Relaxed structures from a DFT study of an O vacancy near the interface of amorphous SiO2 on amorphous InGaZnO4

They can include metastable forms and reference structures, such as a clean host or a free molecule. Learned potentials proposed many of the starting structures, and made any amorphous part.

A reaction's end (Ga20H2In20O149Si35Zn20, charge +2), relaxed in r2SCAN:
246
Lattice="11 0 0 0 11 0 0 0 26.3236" pbc="T T T"
Si 9.318 10.11 0.111
O 4.725 10.289 0.13
O 7.625 9.986 0.199
O 6.728 1.911 0.438
O 9.772 0.57 0.487
Zn 0.466 5.809 0.545
O 1.559 7.492 0.519
Zn 8.845 2.167 0.598
O 4.652 3.766 0.603
Ga 6.276 0.173 0.731
O 2.168 2.52 0.75
O 2.062 10.42 0.837
In 5.407 5.815 0.912
O 9.563 6.045 0.989
O 6.634 7.492 1.157
O 10.015 9.061 1.172
In 8.63 7.594 1.867
Ga 0.921 8.775 1.859
Zn 3.024 3.897 1.971
In 1.898 1.031 2.201
O 9.079 3.293 2.155
O 1.098 4.778 2.181
O 6.047 10.834 2.506
Zn 4.614 9.424 2.648
O 4.307 5.452 2.688
Ga 10.719 3.665 2.836
O 2.721 8.493 2.822
O 10.983 7.546 3.095
O 5.999 2.892 3.189
O 0.721 10.273 3.189
O 0.489 2.081 3.345
O 3.503 10.974 3.349
Zn 7.858 2.554 3.396
O 3.163 2.582 3.477
O 8.153 8.568 3.647
Zn 3.679 7.037 3.727
Ga 5.556 4.563 3.786
Zn 0.844 5.976 3.825
Zn 7.449 10.336 3.803
O 7.013 5.685 3.916
In 5.039 1.247 4.022
Ga 2.264 9.847 4.137
O 8.553 0.913 4.163
O 5.125 8.29 4.255
O 10.393 4.613 4.469
In 10.637 0.649 4.614
Zn 6.842 7.472 4.822
In 9.96 8.248 4.77
O 2.411 6.204 4.96
Ga 2.533 2.22 5.176
In 8.427 4.988 5.335
O 6.241 10.944 5.277
O 1.706 0.587 5.455
O 4.774 4.615 5.464
O 7.316 3.219 5.586
O 2.616 9.07 5.726
O 10.092 10.002 5.778
O 8.616 6.994 5.867
Zn 5.071 9.412 5.93
O 4.216 1.882 5.957
O 0.203 7.168 6.148
O 10.142 1.934 6.243
Zn 10.879 3.729 6.238
Ga 3.146 4.998 6.241
In 7.953 1.245 6.264
O 1.88 3.588 6.315
Ga 1.94 7.56 6.519
Ga 5.672 3.521 6.715
O 6.198 8.01 6.907
O 9.481 4.82 7.28
In 2.054 10.544 7.292
O 3.126 6.417 7.446
O 6.176 1.847 7.537
Ga 9.953 6.713 7.464
O 4.252 10.171 7.569
Ga 4.552 0.995 7.706
O 6.548 4.935 7.698
Zn 9.917 9.963 7.698
O 7.905 10.687 7.826
O 4.058 3.957 7.948
Zn 5.326 6.564 7.968
Ga 7.436 8.838 7.988
Zn 10.486 1.759 8.242
O 1.662 8.657 8.222
O 9.179 8.225 8.287
O 0.327 0.03 8.424
O 2.805 1.325 8.393
O 8.604 2.236 8.351
Ga 2.458 3.135 8.491
Ga 7.977 4.008 8.532
O 0.631 3.307 8.844
O 0.333 6.226 8.77
Ga 7.101 1.176 9.144
In 2.216 7.003 9.429
O 4.375 7.515 9.471
Ga 10.708 4.74 9.62
O 5.142 0.658 9.651
O 6.806 8.889 9.728
O 6.741 3.085 9.812
Zn 5.066 3.998 9.831
In 4.771 9.563 9.751
O 8.869 4.941 9.875
Zn 0.96 9.684 9.966
O 3.243 3.257 10.336
O 6.059 5.641 10.74
O 2.878 10.146 10.733
O 7.734 0.53 10.766
In 3.256 1.176 10.822
H 3.163 5.894 10.777
O 10.346 10.288 10.847
In 8.408 9.48 10.949
O 1.37 8.047 11.126
Ga 4.683 6.738 11.234
O 0.37 4.957 11.342
Ga 7.856 5.692 11.29
O 9.72 2.469 11.364
In 7.662 2.483 11.601
Zn 1.858 3.754 11.605
Ga 10.581 0.904 11.737
O 8.848 7.203 11.698
O 1.3 1.71 11.82
O 4.726 8.452 12.005
In 0.155 6.886 12.369
O 5.796 2.614 12.512
Zn 10.095 3.933 12.616
O 7.973 4.381 12.624
In 2.672 8.967 12.73
H 4.802 4.803 12.816
O 7.62 9.422 12.892
O 3.597 1.206 12.959
O 4.397 5.667 12.991
O 5.909 0.088 13.447
O 9.911 0.127 13.361
O 2.139 6.848 13.415
Si 5.095 1.5 13.52
O 2.358 4.091 13.457
Ga 5.751 9.157 13.477
Zn 8.519 7.826 13.598
O 10.411 8.448 13.611
O 10.268 5.56 13.731
O 1.345 10.295 13.701
Zn 7.891 0.145 13.76
Si 2.951 5.534 13.923
In 1.832 1.902 13.97
O 10.819 2.712 14.067
Si 10.809 9.944 14.086
O 8.196 2.021 14.226
O 6.556 7.681 14.341
In 6.733 3.587 14.439
O 4.066 9.237 14.455
O 5.199 2.261 14.915
Si 9.559 2.503 15.041
Si 9.739 5.467 15.242
O 6.263 5.24 15.403
O 8.571 6.61 15.398
O 9.03 4.003 15.506
O 3.338 5.588 15.48
Si 6.902 6.676 15.567
O 10.346 10.037 15.649
O 2.082 2.021 15.937
Si 4.065 9.698 16.04
O 10.974 5.655 16.218
O 5.432 10.553 16.214
O 9.863 1.544 16.283
O 2.758 10.542 16.431
O 7.926 10.823 16.452
Si 9.537 10.994 16.672
O 4.414 3.728 17.048
Si 3.539 5.067 17.015
O 6.557 7.312 16.994
O 4.185 8.458 17.049
Si 2.461 1.005 17.11
Si 6.515 0.179 17.228
O 6.317 1.781 17.398
O 2.052 4.855 17.638
Si 0.555 5.46 17.707
Si 4.954 2.513 17.948
Si 5.188 7.481 17.857
O 3.783 1.402 17.977
O 4.361 6.106 17.952
O 1.261 0.914 18.183
O 9.954 10.699 18.187
O 0.569 6.954 18.326
O 10.555 4.495 18.532
O 6.449 10.51 18.697
Si 10.939 0.671 19.055
O 10.069 2.014 19.305
O 5.706 8.065 19.282
O 5.341 3.072 19.42
O 2.597 8.069 19.633
Si 10.325 3.52 19.805
Si 1.151 7.349 19.769
Si 5.845 9.586 19.88
O 4.32 9.95 20.306
O 3.112 3.982 20.432
O 0.329 0.002 20.456
O 0.165 8.371 20.539
O 1.326 5.987 20.608
O 0.65 3.467 20.714
Si 4.693 3.834 20.677
O 9.093 4.064 20.725
O 5.253 5.348 20.865
Si 3.333 8.808 20.882
Si 1.771 4.53 21.118
O 6.699 9.75 21.234
Si 0.622 9.704 21.357
O 2.189 9.552 21.746
O 4.078 7.657 21.761
O 4.953 3.002 22.036
Si 5.028 6.39 22.081
Si 8.815 3.941 22.314
O 6.499 6.933 22.426
O 7.527 3.021 22.587
O 1.938 4.664 22.713
O 10.824 9.835 22.732
Si 6.732 10.349 22.762
O 6.05 0.814 22.862
O 8.913 8.031 22.866
Si 6.088 2.41 23.013
O 10.163 3.396 23.02
O 8.555 5.393 23.06
O 8.312 10.593 23.076
Si 7.867 6.872 23.238
O 4.386 5.553 23.345
Si 9.427 9.482 23.411
O 6.068 9.36 23.838
Si 2.936 5.045 23.907
O 5.743 2.848 24.544
Si 10.579 3.426 24.587
O 2.363 6.338 24.724
O 0.746 2.342 24.848
O 2.985 3.697 24.825
O 7.583 6.928 24.848
O 9.684 9.461 25
O 2.827 9.09 25.088
O 2.992 0.917 25.172
O 10.913 4.921 25.174
O 9.139 3.168 25.333
Si 2.254 2.371 25.451
In 8.713 5.263 25.63
In 6.191 8.455 25.631
Si 2.755 7.571 25.701
Si 3.134 10.465 25.925
Si 5.943 3.216 26.102
O 4.309 7.285 26.182
O 6.875 4.556 26.307

A reaction's end (Ga20H2In20O149Si35Zn20, charge +2), relaxed in r2SCAN:
246
Lattice="11 0 0 0 11 0 0 0 26.3236" pbc="T T T"
O 6.887 4.557 -0.001
Si 9.33 10.104 0.106
O 4.753 10.299 0.11
O 7.637 9.974 0.203
O 6.74 1.91 0.447
O 9.779 0.57 0.461
Zn 0.468 5.816 0.549
O 1.568 7.501 0.524
Zn 8.869 2.172 0.591
O 4.661 3.763 0.604
Ga 6.298 0.17 0.74
O 2.183 2.518 0.758
In 5.409 5.815 0.914
O 2.104 10.421 0.855
O 9.563 6.07 0.975
O 6.609 7.513 1.17
O 10.028 9.07 1.183
In 8.613 7.61 1.845
Ga 0.942 8.779 1.864
Zn 3.046 3.894 1.975
O 9.113 3.304 2.143
In 1.958 1.028 2.225
O 1.122 4.782 2.179
O 6.088 10.812 2.519
O 4.337 5.444 2.706
Zn 4.676 9.394 2.686
Ga 10.754 3.655 2.835
O 2.801 8.476 2.823
O 0.044 7.556 3.117
O 6.032 2.878 3.202
O 0.775 10.268 3.194
O 0.518 2.069 3.333
Zn 7.897 2.556 3.383
O 3.561 10.954 3.393
O 3.201 2.572 3.484
O 8.173 8.559 3.641
Ga 5.585 4.55 3.8
Zn 0.883 5.969 3.83
Zn 3.719 7.02 3.767
Zn 7.53 10.35 3.797
O 7.057 5.652 3.914
In 5.101 1.227 4.047
Ga 2.311 9.807 4.136
O 8.61 0.931 4.157
O 5.176 8.269 4.327
O 10.436 4.596 4.476
In 10.689 0.651 4.627
Zn 6.886 7.432 4.838
In 9.964 8.239 4.769
O 2.449 6.188 4.989
Ga 2.609 2.217 5.197
O 6.343 10.947 5.3
In 8.466 4.957 5.35
O 1.75 0.605 5.467
O 4.823 4.631 5.491
O 7.345 3.195 5.603
O 2.534 9.024 5.736
O 10.075 10.007 5.773
O 8.605 6.97 5.865
O 4.298 1.893 5.976
Zn 5.209 9.407 5.957
O 0.155 7.13 6.14
Zn 10.942 3.734 6.245
In 8.004 1.242 6.285
O 10.176 1.943 6.251
Ga 3.207 5.011 6.298
O 1.949 3.565 6.357
Ga 1.874 7.514 6.517
Ga 5.716 3.511 6.731
O 6.288 8.013 7.042
O 9.536 4.806 7.294
In 2.118 10.543 7.279
O 2.849 6.314 7.544
Ga 9.934 6.709 7.487
O 4.269 10.181 7.476
O 6.231 1.857 7.606
Ga 4.628 0.96 7.738
O 6.68 4.895 7.712
Zn 10.011 9.956 7.701
O 7.969 10.741 7.898
O 4.135 3.959 7.96
Ga 7.5 8.934 8.056
Zn 10.552 1.774 8.239
H 4.148 8.253 8.229
O 1.64 8.691 8.242
O 9.219 8.254 8.284
O 0.398 0.062 8.411
O 2.881 1.33 8.435
O 8.679 2.228 8.404
Zn 5.859 6.552 8.372
Ga 2.501 3.144 8.456
Ga 8.063 3.974 8.58
O 0.678 3.335 8.845
O 0.263 6.302 8.847
O 4.338 7.808 9.074
Ga 7.184 1.205 9.225
In 2.169 7.041 9.446
Ga 10.748 4.753 9.635
O 5.2 0.626 9.684
Zn 5.1 3.883 9.82
O 6.904 8.879 9.825
O 6.822 3.116 9.886
O 8.909 4.986 9.897
Zn 0.993 9.718 9.961
In 4.943 9.586 10.108
O 3.272 3.284 10.325
O 6.06 5.924 10.469
In 3.256 1.19 10.812
H 3.363 6.119 10.762
O 2.947 10.134 10.81
O 10.387 10.348 10.818
O 7.785 0.553 10.861
O 1.386 8.076 11.147
In 8.485 9.508 11.079
Ga 7.846 5.792 11.222
O 0.488 4.989 11.329
O 9.721 2.565 11.372
Zn 1.944 3.743 11.637
Ga 4.728 6.523 11.625
Ga 10.554 0.96 11.732
O 8.867 7.265 11.696
O 1.292 1.737 11.796
In 7.677 2.512 11.771
O 4.786 8.373 12.016
O 5.653 2.455 12.311
In 0.201 6.883 12.39
Zn 10.316 3.912 12.62
O 7.605 4.55 12.561
In 2.665 8.991 12.761
O 3.527 1.076 12.957
O 7.626 9.412 13.014
O 4.516 5.469 13.126
O 9.879 0.1 13.31
O 2.227 6.797 13.353
O 5.858 0.045 13.503
Si 5.031 1.451 13.467
O 2.316 4.067 13.5
Zn 8.54 7.788 13.635
O 10.446 8.441 13.608
Ga 5.764 9.116 13.57
O 10.197 5.546 13.668
O 1.329 10.326 13.723
Zn 7.843 0.175 13.857
Si 3.026 5.479 13.923
In 1.8 1.841 13.986
O 8.124 2.089 14.03
In 6.043 4.028 13.983
O 10.78 2.65 14.055
Si 10.787 9.957 14.074
O 6.499 7.559 14.324
O 4.033 9.172 14.47
O 5.067 2.374 14.765
Si 9.422 2.53 14.95
Si 9.725 5.454 15.22
O 8.59 6.643 15.389
O 9.054 4.018 15.495
O 3.355 5.573 15.494
O 6.363 5.173 15.58
Si 6.917 6.644 15.611
O 10.3 10.048 15.628
O 2.04 1.977 15.951
Si 4.01 9.652 16.059
O 9.7 1.549 16.192
O 10.989 5.688 16.162
O 5.361 10.531 16.201
O 2.701 10.492 16.445
O 7.85 10.781 16.372
Si 9.458 0.009 16.621
Si 3.531 5.056 17.031
O 6.569 7.37 16.999
Si 2.415 0.963 17.124
O 4.347 3.684 17.054
O 4.159 8.422 17.073
Si 6.463 0.149 17.2
O 6.253 1.74 17.372
O 2.035 4.887 17.642
Si 0.533 5.483 17.668
Si 4.911 2.479 17.947
Si 5.195 7.464 17.869
O 3.737 1.362 17.989
O 4.396 6.071 17.956
O 9.854 10.741 18.146
O 1.206 0.868 18.186
O 0.543 6.971 18.303
O 10.529 4.522 18.497
O 6.445 10.468 18.664
Si 10.861 0.674 19.035
O 10.034 2.043 19.275
O 5.698 8.043 19.3
O 5.312 3.046 19.415
O 2.581 8.076 19.607
Si 1.138 7.349 19.746
Si 10.303 3.548 19.773
Si 5.843 9.574 19.873
O 4.318 9.949 20.287
O 3.097 3.959 20.443
O 0.216 10.989 20.439
O 0.148 8.36 20.525
O 1.332 5.99 20.583
O 0.629 3.481 20.682
Si 4.682 3.824 20.672
O 9.087 4.092 20.718
O 5.226 5.346 20.847
Si 3.314 8.819 20.856
Si 1.755 4.531 21.106
O 6.7 9.76 21.223
Si 0.586 9.704 21.332
O 4.051 7.666 21.744
O 2.164 9.588 21.692
O 4.963 3.01 22.039
Si 5.001 6.394 22.061
Si 8.817 3.949 22.307
O 6.476 6.928 22.415
O 7.54 3.013 22.577
O 1.91 4.67 22.705
O 10.818 9.809 22.728
Si 6.732 10.35 22.756
O 6.054 0.816 22.862
O 8.89 8.023 22.866
Si 6.099 2.413 23.012
O 10.17 3.415 23.013
O 8.535 5.391 23.068
O 8.312 10.586 23.08
Si 7.838 6.869 23.236
O 4.359 5.56 23.326
Si 9.421 9.468 23.411
O 6.064 9.355 23.823
Si 2.914 5.052 23.897
O 5.763 2.853 24.546
Si 10.582 3.434 24.582
O 2.348 6.347 24.72
O 2.977 3.706 24.822
O 7.553 6.925 24.848
O 0.747 2.349 24.855
O 9.688 9.439 25
O 2.838 9.096 25.092
O 2.996 0.922 25.174
O 10.914 4.927 25.178
O 9.138 3.173 25.322
Si 2.257 2.377 25.456
In 8.715 5.269 25.62
In 6.173 8.464 25.625
Si 2.757 7.574 25.697
Si 3.155 10.472 25.926
Si 5.957 3.215 26.107
O 4.31 7.275 26.168

A reaction's end (Ga20H2In20O149Si35Zn20, charge +2), relaxed in r2SCAN:
246
Lattice="11 0 0 0 11 0 0 0 26.3236" pbc="T T T"
Si 9.326 10.113 0.102
O 4.742 10.289 0.111
O 7.634 9.983 0.209
O 6.727 1.899 0.43
O 9.783 0.574 0.469
Zn 0.47 5.803 0.535
O 1.566 7.49 0.525
Zn 8.842 2.163 0.57
O 4.66 3.759 0.587
O 2.163 2.528 0.739
Ga 6.28 0.164 0.753
O 2.083 10.425 0.846
In 5.414 5.805 0.909
O 9.566 6.043 0.967
O 6.63 7.491 1.153
O 10.029 9.064 1.161
In 8.637 7.6 1.831
Ga 0.922 8.771 1.863
Zn 3.017 3.89 1.967
O 9.05 3.272 2.138
In 1.898 1.04 2.203
O 1.08 4.769 2.179
O 6.045 10.802 2.526
O 4.299 5.429 2.679
Zn 4.618 9.401 2.688
Ga 10.686 3.659 2.82
O 2.737 8.481 2.835
O 10.982 7.551 3.101
O 5.977 2.838 3.193
O 0.721 10.27 3.184
O 0.453 2.069 3.325
Zn 7.843 2.529 3.388
O 3.508 10.964 3.356
O 3.15 2.562 3.47
O 8.144 8.558 3.614
Zn 3.675 7.002 3.725
Ga 5.532 4.511 3.786
Zn 0.816 5.96 3.819
Zn 7.432 10.317 3.844
O 7.005 5.619 3.881
In 5.035 1.21 4.071
Ga 2.26 9.85 4.133
O 8.52 0.899 4.195
O 5.129 8.243 4.306
O 10.333 4.622 4.435
In 10.615 0.646 4.614
Zn 6.841 7.416 4.73
In 9.92 8.239 4.767
O 2.39 6.208 4.967
Ga 2.524 2.232 5.176
O 6.22 10.887 5.337
In 8.371 4.955 5.369
O 1.683 0.598 5.451
O 4.754 4.595 5.453
O 7.263 3.181 5.61
O 2.616 9.089 5.726
O 8.536 6.991 5.848
O 10.071 9.994 5.784
O 4.191 1.835 5.993
Zn 5.076 9.315 6.017
O 0.16 7.159 6.132
O 10.118 1.937 6.238
O 1.82 3.611 6.223
Zn 10.859 3.733 6.173
In 7.927 1.234 6.311
Ga 3.134 4.994 6.283
Ga 1.913 7.555 6.423
Ga 5.617 3.512 6.759
O 6.088 7.953 7.138
O 9.486 4.81 7.266
In 2.025 10.578 7.282
O 3.099 6.504 7.441
Ga 9.923 6.692 7.456
O 6.144 1.851 7.619
O 4.213 10.11 7.641
Ga 4.568 0.928 7.75
O 6.558 4.885 7.721
Zn 9.896 9.959 7.712
O 3.946 4.037 7.833
O 7.87 10.655 7.894
Ga 7.413 8.798 8.075
Zn 10.496 1.797 8.222
Zn 5.323 6.419 8.169
O 1.553 8.723 8.18
O 9.168 8.201 8.288
O 0.3 0.062 8.428
O 8.597 2.212 8.352
O 2.833 1.314 8.458
Ga 2.527 3.136 8.554
Ga 7.943 3.965 8.594
O 0.33 6.213 8.748
O 0.699 3.287 8.9
Ga 7.107 1.166 9.221
In 2.149 7.104 9.315
Ga 10.741 4.722 9.606
O 5.163 0.573 9.704
O 4.239 7.286 9.782
O 6.791 8.811 9.835
In 4.764 9.454 9.792
O 6.843 3.04 9.933
O 8.913 4.951 9.854
Zn 0.927 9.69 9.955
O 3.315 3.23 10.394
Zn 5.215 3.76 10.597
H 2.997 5.326 10.674
O 6.166 5.668 10.719
O 2.88 10.07 10.74
O 7.77 0.503 10.828
In 3.272 1.101 10.811
O 10.342 10.264 10.867
H 2.604 5.761 11.149
O 1.378 8.004 11.091
In 8.393 9.478 11.057
O 0.387 4.945 11.338
Ga 7.953 5.721 11.26
O 9.78 2.489 11.352
Ga 4.966 6.776 11.52
Zn 1.779 3.608 11.611
Ga 10.582 0.884 11.743
O 8.871 7.258 11.714
O 1.319 1.647 11.806
In 7.765 2.386 11.785
O 4.839 8.54 12.069
O 5.684 2.561 12.272
In 0.191 6.883 12.377
Zn 10.157 3.939 12.625
O 7.862 4.435 12.606
In 2.709 8.958 12.73
O 4.536 5.556 12.931
O 3.578 1.128 12.955
O 7.665 9.47 13.048
O 2.247 6.797 13.291
O 9.948 0.118 13.369
O 2.391 4.063 13.408
O 5.933 0.167 13.528
Si 5.067 1.538 13.46
Zn 8.568 7.837 13.648
O 10.474 8.44 13.629
Ga 5.793 9.226 13.583
O 10.224 5.583 13.694
O 1.388 10.283 13.713
Si 3.096 5.486 13.812
Zn 7.913 0.173 13.985
In 1.833 1.894 13.988
O 10.813 2.713 14.048
In 6.162 4.12 13.952
O 8.175 2.093 14.057
Si 10.848 9.946 14.094
O 6.526 7.625 14.319
O 4.066 9.236 14.483
O 5.125 2.507 14.718
Si 9.476 2.562 14.965
Si 9.747 5.491 15.236
O 3.448 5.556 15.387
O 8.611 6.683 15.403
O 9.083 4.046 15.516
O 6.377 5.249 15.564
Si 6.942 6.721 15.608
O 10.367 10.051 15.655
O 2.083 2.028 15.95
Si 4.039 9.705 16.064
O 9.772 1.568 16.195
O 0.007 5.738 16.171
O 5.405 10.57 16.201
O 7.904 10.817 16.358
O 2.734 10.549 16.453
Si 9.522 0.028 16.628
Si 3.589 5.08 16.947
O 4.406 3.711 17.025
O 6.594 7.443 16.994
Si 2.448 1.015 17.132
O 4.176 8.484 17.09
Si 6.511 0.175 17.203
O 6.297 1.765 17.373
O 2.091 4.924 17.557
Si 0.591 5.514 17.656
Si 4.956 2.518 17.939
O 4.432 6.105 17.883
Si 5.213 7.508 17.858
O 3.773 1.412 17.993
O 1.235 0.921 18.188
O 9.892 10.767 18.159
O 0.606 6.995 18.302
O 10.603 4.541 18.493
O 6.491 10.479 18.659
Si 10.895 0.709 19.044
O 10.056 2.071 19.275
O 5.714 8.06 19.3
O 5.357 3.095 19.401
O 2.629 8.094 19.621
Si 10.338 3.576 19.769
Si 1.184 7.371 19.751
Si 5.876 9.591 19.87
O 4.355 9.978 20.289
O 0.255 0.02 20.444
O 3.117 3.969 20.414
O 0.192 8.386 20.522
O 1.364 6.006 20.58
O 0.654 3.494 20.688
Si 4.701 3.854 20.659
O 9.115 4.128 20.7
O 5.224 5.382 20.844
Si 3.351 8.85 20.868
Si 1.785 4.544 21.098
O 6.733 9.764 21.22
Si 0.62 9.731 21.334
O 2.199 9.623 21.696
O 4.08 7.702 21.768
O 4.976 3.031 22.02
Si 5.019 6.418 22.07
Si 8.833 3.97 22.288
O 6.5 6.942 22.411
O 7.548 3.04 22.548
O 1.946 4.68 22.694
O 10.844 9.827 22.726
Si 6.758 10.367 22.749
O 6.074 0.832 22.829
O 8.911 8.044 22.855
Si 6.114 2.428 22.989
O 10.177 3.419 22.995
O 8.56 5.409 23.056
O 8.339 10.613 23.062
Si 7.863 6.887 23.23
O 4.383 5.577 23.334
Si 9.44 9.49 23.401
O 6.098 9.378 23.826
Si 2.937 5.055 23.897
O 5.774 2.856 24.524
Si 10.586 3.429 24.565
O 2.361 6.341 24.724
O 0.754 2.345 24.825
O 2.99 3.7 24.807
O 7.577 6.937 24.84
O 9.686 9.461 24.991
O 2.831 9.092 25.093
O 2.998 0.92 25.17
O 10.919 4.921 25.162
O 9.144 3.165 25.306
Si 2.259 2.376 25.44
In 8.715 5.261 25.606
In 6.184 8.465 25.625
Si 2.759 7.571 25.703
Si 3.146 10.469 25.926
Si 5.954 3.209 26.09
O 4.314 7.28 26.177
O 6.887 4.549 26.302

A reaction's end (Ga20H2In20O149Si35Zn20, charge +2), relaxed in r2SCAN:
246
Lattice="11 0 0 0 11 0 0 0 26.3236" pbc="T T T"
Si 9.3 10.096 0.092
O 4.706 10.284 0.113
O 7.606 9.982 0.174
O 6.705 1.903 0.433
O 9.76 0.553 0.476
Zn 0.447 5.797 0.535
O 1.53 7.487 0.512
Zn 8.823 2.143 0.575
O 4.623 3.758 0.594
Ga 6.255 0.163 0.727
O 2.13 2.522 0.726
O 2.043 10.421 0.822
In 5.383 5.807 0.911
O 9.545 6.027 0.988
O 6.621 7.478 1.146
O 9.985 9.04 1.152
In 8.612 7.574 1.873
Ga 0.883 8.761 1.858
Zn 2.998 3.885 1.959
O 9.044 3.278 2.123
In 1.864 1.031 2.178
O 1.07 4.772 2.175
O 6.015 10.822 2.499
Zn 4.571 9.421 2.637
O 4.278 5.441 2.679
Ga 10.674 3.667 2.817
O 2.665 8.484 2.82
O 10.931 7.538 3.093
O 5.964 2.879 3.182
O 0.675 10.27 3.166
O 0.45 2.081 3.328
O 3.468 10.959 3.331
O 3.139 2.544 3.434
Zn 7.821 2.546 3.362
O 8.111 8.556 3.645
Zn 3.643 7.025 3.704
Ga 5.531 4.551 3.785
Zn 0.805 5.965 3.816
Zn 7.4 10.323 3.809
O 6.984 5.686 3.9
In 4.994 1.239 4.024
O 8.498 0.909 4.15
Ga 2.217 9.857 4.125
O 5.082 8.284 4.234
O 10.307 4.639 4.424
In 10.583 0.644 4.585
Zn 6.787 7.463 4.809
In 9.912 8.24 4.771
O 2.373 6.222 4.953
Ga 2.468 2.209 5.129
O 6.192 10.929 5.283
O 1.643 0.566 5.429
O 4.743 4.614 5.444
In 8.365 4.995 5.352
O 7.259 3.227 5.597
O 2.606 9.086 5.713
O 10.04 10.002 5.766
O 4.125 1.808 5.95
O 8.569 7.005 5.895
Zn 5.004 9.392 5.921
O 1.767 3.619 6.107
O 10.093 1.934 6.211
Zn 10.824 3.731 6.167
Ga 3.089 4.957 6.236
O 0.168 7.187 6.152
In 7.905 1.262 6.253
Ga 1.925 7.553 6.445
Ga 5.609 3.554 6.758
O 6.117 7.97 6.9
O 9.462 4.82 7.277
In 2.014 10.564 7.276
O 3.106 6.456 7.417
O 6.114 1.868 7.548
Ga 9.928 6.713 7.468
O 4.209 10.139 7.592
Ga 4.523 0.965 7.703
O 6.534 4.941 7.705
Zn 9.871 9.989 7.683
O 3.899 3.989 7.774
O 7.848 10.665 7.798
Ga 7.392 8.805 7.926
Zn 5.26 6.494 7.981
Zn 10.481 1.791 8.202
O 1.626 8.686 8.206
O 8.579 2.222 8.315
O 9.147 8.233 8.305
O 0.288 0.049 8.416
O 2.803 1.31 8.468
Ga 7.955 4 8.528
Ga 2.525 3.13 8.597
O 0.689 3.304 8.825
O 0.323 6.224 8.766
Ga 7.061 1.153 9.128
In 2.205 7.023 9.354
Ga 10.752 4.71 9.607
O 4.333 7.379 9.585
O 5.155 0.606 9.661
O 6.766 8.805 9.675
In 4.756 9.5 9.75
O 6.814 3.056 9.842
O 8.91 4.899 9.878
Zn 0.971 9.628 9.929
O 3.366 3.23 10.402
O 7.803 0.471 10.698
Zn 5.257 3.743 10.69
O 2.882 10.076 10.731
In 3.205 1.119 10.829
In 8.418 9.403 10.821
O 10.374 10.156 10.855
O 6.112 5.583 10.991
H 3.223 5.794 11.032
O 1.412 7.962 11.103
O 9.885 2.388 11.311
O 0.457 4.966 11.319
Ga 7.949 5.643 11.32
Ga 4.735 6.715 11.383
Zn 2.281 4.346 11.548
In 7.861 2.392 11.551
Ga 10.67 0.778 11.711
O 8.887 7.178 11.715
O 1.355 1.519 11.854
O 4.777 8.491 12.014
O 5.876 2.583 12.323
In 0.127 6.899 12.359
Zn 10.3 3.864 12.56
O 8.118 4.283 12.585
In 2.688 8.93 12.727
O 7.589 9.416 12.744
O 3.679 1.271 12.942
O 4.431 5.957 13.253
O 9.968 0.083 13.36
O 5.982 0.154 13.469
Si 5.181 1.573 13.453
O 2.431 4.213 13.465
O 2.056 6.906 13.493
Ga 5.766 9.25 13.475
Zn 7.97 0.107 13.637
Zn 8.517 7.919 13.586
O 10.288 5.521 13.703
O 10.392 8.416 13.654
O 1.38 10.187 13.745
In 1.903 2.013 13.881
H 5.223 5.822 13.894
Si 2.955 5.661 14.026
O 8.266 1.98 14.123
O 10.88 2.732 14.088
Si 10.844 9.902 14.119
In 6.896 3.663 14.31
O 4.091 9.284 14.443
O 6.703 8.027 14.603
O 5.336 2.429 14.79
O 6.248 5.483 14.89
Si 9.585 2.469 14.993
Si 9.756 5.427 15.206
O 8.982 3.973 15.439
O 8.604 6.572 15.421
O 3.281 5.66 15.596
Si 6.962 6.755 15.567
O 10.342 10.021 15.667
O 2.184 1.964 15.847
Si 4.107 9.702 16.037
O 10.986 5.545 16.199
O 5.419 10.635 16.209
O 9.861 1.539 16.259
O 2.786 10.479 16.519
O 7.929 10.826 16.491
Si 9.539 10.992 16.678
O 4.467 3.795 17.047
O 4.344 8.412 16.964
Si 2.488 0.995 17.076
Si 3.491 5.07 17.101
O 6.556 6.974 17.09
Si 6.516 0.215 17.233
O 6.33 1.821 17.39
O 2.012 4.757 17.692
Si 0.529 5.411 17.71
Si 4.967 2.545 17.942
Si 5.2 7.41 17.891
O 3.788 1.447 17.95
O 1.256 0.979 18.119
O 4.241 6.13 18.072
O 9.981 10.706 18.186
O 0.576 6.927 18.273
O 10.49 4.5 18.541
O 6.42 10.54 18.698
Si 10.97 0.691 19.033
O 10.071 2.009 19.308
O 5.741 8.071 19.267
O 5.333 3.079 19.426
O 2.582 8.082 19.59
Si 1.138 7.356 19.72
Si 10.295 3.517 19.814
Si 5.835 9.595 19.872
O 4.303 9.934 20.288
O 0.404 0.015 20.417
O 3.101 4.002 20.428
O 0.146 8.387 20.471
O 1.311 6.006 20.578
O 0.632 3.49 20.705
Si 4.679 3.832 20.685
O 9.053 4.043 20.724
O 5.267 5.332 20.875
Si 3.316 8.791 20.86
Si 1.754 4.553 21.104
O 6.682 9.752 21.229
Si 0.615 9.701 21.318
O 4.063 7.632 21.722
O 2.17 9.509 21.741
O 4.916 2.988 22.039
Si 5.02 6.382 22.081
Si 8.781 3.931 22.315
O 6.482 6.942 22.431
O 7.491 3.016 22.59
O 1.914 4.694 22.697
O 10.785 9.845 22.672
Si 6.706 10.341 22.762
O 6.02 0.803 22.857
O 8.899 8.026 22.853
Si 6.055 2.398 23.016
O 10.134 3.387 23.007
O 8.53 5.387 23.049
O 8.285 10.588 23.077
Si 7.854 6.869 23.236
O 4.368 5.552 23.342
Si 9.41 9.482 23.391
O 6.04 9.348 23.83
Si 2.914 5.048 23.9
O 5.709 2.832 24.544
Si 10.554 3.417 24.573
O 2.345 6.335 24.724
O 0.723 2.331 24.82
O 2.959 3.69 24.8
O 7.577 6.926 24.846
O 9.688 9.465 24.976
O 2.805 9.084 25.08
O 2.972 0.913 25.154
O 10.89 4.91 25.163
O 9.113 3.157 25.318
Si 2.228 2.365 25.43
In 8.69 5.25 25.634
In 6.171 8.447 25.627
Si 2.732 7.57 25.701
Si 3.114 10.463 25.912
Si 5.916 3.205 26.1
O 4.285 7.284 26.185
O 6.846 4.548 26.294
